Relaxed structures from a DFT study of the aqueous cleavage of the Ge-O bond of GeCl(OH)2-OGeH3 (a cluster model of GeO2) by water; 3 further explicit waters

They can include metastable forms and fragments. Learned potentials proposed many of the starting structures.

The reactants' complex (1 Cl, 2 Ge, 13 H and 7 O atoms, singlet), relaxed in B3LYP-D4 in a continuum of water:
23
pbc="F F F"
O 0.946 1.947 -1.837
Ge -0.366 0.778 -1.985
O 0.154 -0.876 -2.336
Cl -1.515 1.398 -3.71
O -1.379 0.852 -0.537
Ge -2.818 -0.201 -0.066
O 0.125 1.217 1.742
O 1.708 -1.638 -0.257
O 0.184 -1.529 1.986
O 2.447 1.035 0.203
H 1.573 1.669 -1.107
H 0.724 -1.229 -1.598
H -3.094 0.237 1.375
H -2.369 -1.663 -0.187
H -3.949 0.155 -1.04
H -0.239 1.859 2.369
H -0.468 1.23 0.953
H 2.264 -2.43 -0.303
H 1.174 -1.718 0.578
H 0.143 -0.545 2.051
H 0.632 -1.818 2.796
H 2.366 0.072 0.024
H 1.759 1.197 0.885

The products' complex (1 Cl, 2 Ge, 13 H and 7 O atoms, singlet), relaxed in B3LYP-D4 in a continuum of water:
23
pbc="F F F"
O -1.549 -1.476 -0.421
Ge -0.799 0.041 -0.902
O -1.528 0.476 -2.438
Cl -1.245 1.572 0.595
O -0.455 -2.274 1.913
Ge -1.178 -1.443 3.399
O 2.015 2.264 -2.137
O 0.965 -0.045 -1.064
O 1.953 -1.265 1.088
O -0.388 2.724 -3.366
H -1.172 -1.817 0.435
H -1.135 1.312 -2.824
H -0.307 -0.195 3.565
H -2.632 -1.112 3.04
H -1.053 -2.439 4.558
H 1.727 1.438 -1.679
H -0.467 -3.242 1.991
H 1.394 -0.459 -0.257
H -0.248 2.721 -4.325
H 2.262 -0.654 1.774
H 2.202 2.895 -1.425
H 1.12 -1.659 1.45
H 0.517 2.638 -2.971

An intermediate (1 Cl, 2 Ge, 13 H and 7 O atoms, singlet), relaxed in B3LYP-D4 in a continuum of water:
23
pbc="F F F"
O 1.058 0.712 2.406
Ge -0.127 -0.228 1.441
O -1.875 -0.312 1.822
Cl 0.332 -2.213 2.644
O 0.396 -0.891 -0.128
Ge 1.944 -1.79 -0.508
O -1.631 -1.051 -1.954
O 1.489 2.324 -0.869
O -0.564 1.511 0.59
O -2.534 1.367 -1.124
H 1.533 0.127 3.018
H -2.075 -1.125 2.313
H 1.631 -3.291 -0.44
H 2.997 -1.355 0.519
H 2.274 -1.326 -1.933
H -2.317 0.476 -1.504
H -1.246 -1.035 -2.843
H 2.047 2.982 -0.425
H 2.072 1.559 -1.006
H 0.212 1.855 0.053
H -1.356 1.476 -0.041
H -0.859 -1.035 -1.336
H -3.397 1.262 -0.694

An intermediate (1 Cl, 2 Ge, 13 H and 7 O atoms, singlet), relaxed in B3LYP-D4 in a continuum of water:
23
pbc="F F F"
O -1.932 -0.167 0.198
Ge -0.686 -0.709 -0.984
O 0.571 -1.866 -0.414
Cl -2.189 -2.859 -1.168
O 0.361 0.769 -0.834
Ge 0.735 2.015 -2.12
O 2.161 -1.227 1.711
O -1.181 1.097 2.5
O 1.191 1.145 1.508
O -1.002 -0.536 -2.737
H -2.607 -0.862 0.293
H 0.196 -2.763 -0.399
H -0.598 2.603 -2.604
H 1.511 1.31 -3.241
H 1.592 3.039 -1.364
H 0.304 1.161 2.02
H 1.599 -1.569 0.97
H -1.549 0.606 1.722
H -1.293 0.502 3.259
H 0.887 1.047 0.511
H 1.626 0.241 1.711
H 1.884 -1.721 2.498
H -1.581 -1.256 -3.036

An intermediate (1 Cl, 2 Ge, 13 H and 7 O atoms, singlet), relaxed in B3LYP-D4 in a continuum of water:
23
pbc="F F F"
O -1.972 -0.152 0.279
Ge -0.857 -0.901 -0.922
O 0.462 -1.979 -0.336
Cl -2.32 -2.758 -1.198
O 0.324 0.606 -0.738
Ge 0.787 1.893 -2.007
O 2.053 -1.534 1.872
O -1.269 1.105 2.63
O 1.253 1.061 1.579
O -0.976 -0.473 -2.657
H -2.739 -0.728 0.435
H 0.157 -2.901 -0.312
H -0.528 2.529 -2.458
H 1.537 1.142 -3.107
H 1.676 2.83 -1.184
H 1.623 0.176 1.818
H 2.975 -1.702 1.624
H -1.584 0.692 1.792
H -1.683 1.981 2.652
H 0.712 0.793 0.208
H 0.413 1.143 2.095
H 1.527 -1.747 1.065
H -1.571 -1.076 -3.129
